Relaxed structures from a DFT study of these cases:
- an O vacancy with added 2 H near the interface of amorphous Al2O3 on amorphous In3GaZn2O8
- an O vacancy near the interface of amorphous Al2O3 on amorphous In3GaZn2O8

They can include metastable forms and reference structures, such as a clean host or a free molecule. Learned potentials proposed many of the starting structures, and made any amorphous part.

A periodic cell (Al52Ga10H2In30O157Zn20), relaxed in HSE06:
271
Lattice="11 0 0 0 11 0 0 0 26.1985" pbc="T T T"
O 7.529 9.438 0.247
O 0.334 10.052 0.209
In 8.231 3.527 0.398
O 5.517 7.152 0.577
In 2.569 3.747 0.659
Zn 6.921 0.203 0.803
Zn 3.594 0.338 0.784
O 9.232 5.173 1.015
Ga 5.732 5.284 1.029
O 5.993 3.201 1.136
In 3.462 7.455 1.097
O 1.313 7.704 1.139
In 9.377 9.083 1.086
O 3.863 5.212 1.415
In 0.095 6.006 1.421
Zn 0.05 2.413 1.615
O 9.179 2.265 1.709
O 3.27 9.663 1.746
O 3.302 2.034 1.924
Zn 1.333 9.703 1.954
O 1.045 3.971 2.271
O 5.859 0.125 2.435
O 9.466 7.479 2.406
O 0.866 0.792 2.569
O 8.859 10.497 2.572
O 6.524 5.668 2.739
Zn 8.464 5.72 2.725
In 5.364 2.125 2.774
O 3.919 7.259 3.147
Zn 4.138 5.168 3.418
Ga 10.33 0.08 3.501
Ga 2.349 1.531 3.48
Zn 8.878 2.706 3.545
O 0.578 6.493 3.609
O 0.252 9.434 3.635
In 4.261 9.434 3.582
O 7.165 1.956 3.951
O 9.445 4.492 4.021
Ga 10.208 7.722 4.114
O 4.743 3.501 4.179
O 6.139 8.925 4.19
In 7.259 10.696 4.159
O 3.52 0.333 4.291
In 0.656 4.427 4.314
Zn 2.324 7.089 4.297
O 10.039 1.471 4.612
In 6.434 6.899 4.583
O 2.676 5.256 4.832
O 1.774 2.572 4.887
O 8.543 7.135 4.997
O 2.941 8.688 5.229
Zn 1.185 9.48 5.39
In 6.313 2.879 5.618
O 8.822 10.168 5.592
O 6.861 4.993 5.677
O 10.838 8.093 5.891
Zn 4.326 0.504 6.046
O 6.347 0.49 5.991
In 8.965 4.975 6.057
In 3.12 3.881 6.228
O 0.114 4.856 6.284
O 5.166 6.934 6.263
In 9.16 1.042 6.486
Zn 1.168 1.587 6.53
O 4.518 2.389 6.61
O 8.116 2.942 6.748
In 8.883 8.402 6.832
O 1.164 10.652 6.874
Zn 0.374 6.573 7.069
In 3.891 8.251 7.12
Zn 5.86 5.467 7.31
O 10.6 2.037 7.491
O 9.348 6.411 7.636
O 4.321 10.28 7.598
O 2.128 2.82 7.756
O 1.785 7.757 7.865
O 7.176 8.735 7.957
In 6.444 10.753 7.998
O 4.172 4.706 8.079
Ga 0.937 9.465 8.229
O 8.367 0.549 8.397
In 4.007 2.523 8.703
In 7.782 2.772 8.848
O 10.187 9.139 8.79
O 5.96 1.71 8.926
O 6.826 4.814 8.913
In 0.37 3.003 9.11
Zn 8.636 5.591 9.249
O 4.373 8.017 9.213
O 9.439 3.837 9.708
Zn 2.263 7.506 9.818
O 1.834 9.635 9.84
In 6.554 8.136 9.853
In 3.971 10.082 9.858
O 3.293 1.037 9.97
In 4.803 5.207 10.044
In 9.275 0.092 10.188
O 6.083 10.161 10.166
O 10.895 1.301 10.331
Ga 10.142 8.065 10.347
O 1.794 3.779 10.392
O 8.496 7.204 10.397
O 0.512 6.92 10.641
Zn 1.547 0.438 10.665
O 4.591 3.258 10.713
Zn 5.95 1.638 10.922
O 7.972 1.682 10.88
O 3.193 6.318 11.053
O 5.993 6.513 11.118
O 9.849 9.531 11.522
Ga 2.958 2.834 11.577
In 9.209 2.981 11.872
In 1.394 5.34 11.857
O 3.726 9.532 12.02
Zn 7.853 6.432 12.147
O 2.095 1.361 12.306
In 4.472 7.477 12.289
O 10.845 3.985 12.437
O 7.961 4.566 12.598
O 5.367 1.21 12.689
O 6.217 8.523 12.734
Zn 5.528 10.321 12.818
O 2.882 4.148 12.859
O 10.014 1.407 13.305
Ga 9.925 8.997 13.31
O 8.703 7.616 13.486
Ga 0.835 1.458 13.602
In 2.463 9.444 13.666
O 0.615 8.398 13.772
O 0.853 5.689 14.006
O 3.418 7.536 14.016
Ga 5.899 2.083 14.186
O 5.688 3.922 14.177
Al 10.936 4.229 14.162
Al 7.529 4.248 14.28
Zn 3.852 4.484 14.39
O 7.702 2.442 14.471
In 7.132 8.478 14.602
O 1.355 10.969 14.56
O 6.382 10.433 14.683
O 0.902 2.888 14.757
O 9.433 9.95 14.844
O 9.419 4.505 15.022
Al 0.724 7.09 14.971
In 9.12 1.087 15.204
O 7.288 5.762 15.331
O 3.054 9.387 15.734
O 5.231 1.573 15.889
O 4.059 5.791 15.918
O 10.181 7.244 15.891
Al 3.629 7.636 15.865
Al 8.963 5.935 15.997
O 5.631 7.683 15.982
O 1.917 6.881 16.219
Al 6.138 0.078 16.274
O 3.031 3.533 16.264
Al 9.764 8.962 16.315
Al 1.813 10.539 16.265
Al 5.791 5.859 16.389
Al 1.188 2.669 16.512
O 8.072 8.507 16.642
O 10.316 2.103 16.705
Al 2.4 5.197 16.705
O 7.798 0.459 16.804
O 2.012 1.161 16.886
Al 4.557 2.876 16.936
O 0.289 9.719 16.949
O 5.782 4.171 17.069
O 0.705 4.338 17.065
O 5.478 9.876 17.386
Al 9.617 3.523 17.484
Al 6.521 8.321 17.481
O 8.817 5.12 17.56
O 3.853 7.776 17.871
O 7.934 2.897 18.033
O 6.624 6.403 18.049
O 2.586 10.29 18.22
Al 7.079 4.462 18.293
Al 7.876 1.208 18.396
O 4.23 2.041 18.445
Al 4.078 9.429 18.35
O 2.579 5.319 18.46
Al 2.566 1.159 18.7
Al 0.841 9.634 18.684
O 1.438 2.572 18.832
Al 1.115 4.381 19.028
Al 2.733 6.973 18.966
O 6.441 0.593 19.208
O 10.227 3.499 19.194
O 1.356 8.026 19.198
O 6.831 8.643 19.224
O 10.151 9.095 19.287
O 9.325 0.888 19.368
O 0.066 5.79 19.417
H 5.781 4.452 19.503
O 0.76 0.202 19.589
Al 10.897 1.851 19.552
Al 7.219 6.992 19.71
H 7.864 4.637 19.872
Al 9.51 5.064 19.921
Al 10.679 7.461 19.91
Al 5.068 1.562 19.993
O 8.909 6.797 20.017
O 4.513 9.366 20.142
Al 6.348 10.039 20.32
Al 9.477 10.366 20.274
O 3.349 0.897 20.392
O 3.479 6.763 20.556
O 1.794 4.337 20.898
O 6.033 6.427 20.898
O 5.928 2.775 21.06
O 7.96 10.24 21.079
O 0.42 1.91 21.296
Al 5.908 4.61 21.261
Al 4.835 7.77 21.317
O 5.525 0.35 21.417
Al 0.926 0.198 21.48
Al 3.774 10.493 21.487
O 9.819 4.656 21.626
Al 2.889 5.517 21.639
O 0.125 7.441 21.625
O 2.056 9.845 21.566
O 10.389 10.409 21.759
O 6.167 8.804 21.953
Al 1.344 3.119 22.087
O 4.283 4.559 22.205
Al 6.493 1.639 22.361
Al 1.669 8.178 22.4
Al 0.078 5.771 22.536
O 3.603 8.29 22.574
O 8.158 2.267 22.706
Al 7.533 9.6 22.665
O 7.108 4.817 22.765
O 1.858 6.332 22.803
Al 8.749 4.073 22.923
O 2.72 2.411 23.013
O 0.624 4.071 23.336
O 3.935 10.917 23.31
O 0.976 0.412 23.456
Al 4.105 3.379 23.529
O 8.943 8.918 23.486
Al 10.419 10.01 23.454
O 6.97 0.081 23.568
O 5.546 2.369 23.717
O 9.79 5.91 23.767
Al 2.608 0.859 23.89
O 0.706 8.805 23.867
O 4.972 6.436 24.017
Al 6.513 5.744 24.181
Al 4.098 7.894 24.204
Al 8.567 1.557 24.293
Al 9.202 7.39 24.417
Al 5.364 10.795 24.355
O 9.802 0.325 24.59
O 9.312 3.374 24.58
O 7.502 7.105 24.806
O 5.337 9.088 24.807
Al 0.043 3.847 24.96
O 3.976 3.379 25.308
O 2.776 8.026 25.342
Al 0.504 0.595 25.375
O 2.32 0.626 25.57
Al 5.664 2.574 25.594
O 6.56 4.615 25.555
Al 0.976 8.397 25.627
O 7.444 1.789 25.654
O 5.171 0.747 25.845
O 0.406 2.32 25.849
O 10.212 7.778 25.8
Al 6.503 8.193 25.798
O 0.998 4.926 25.98
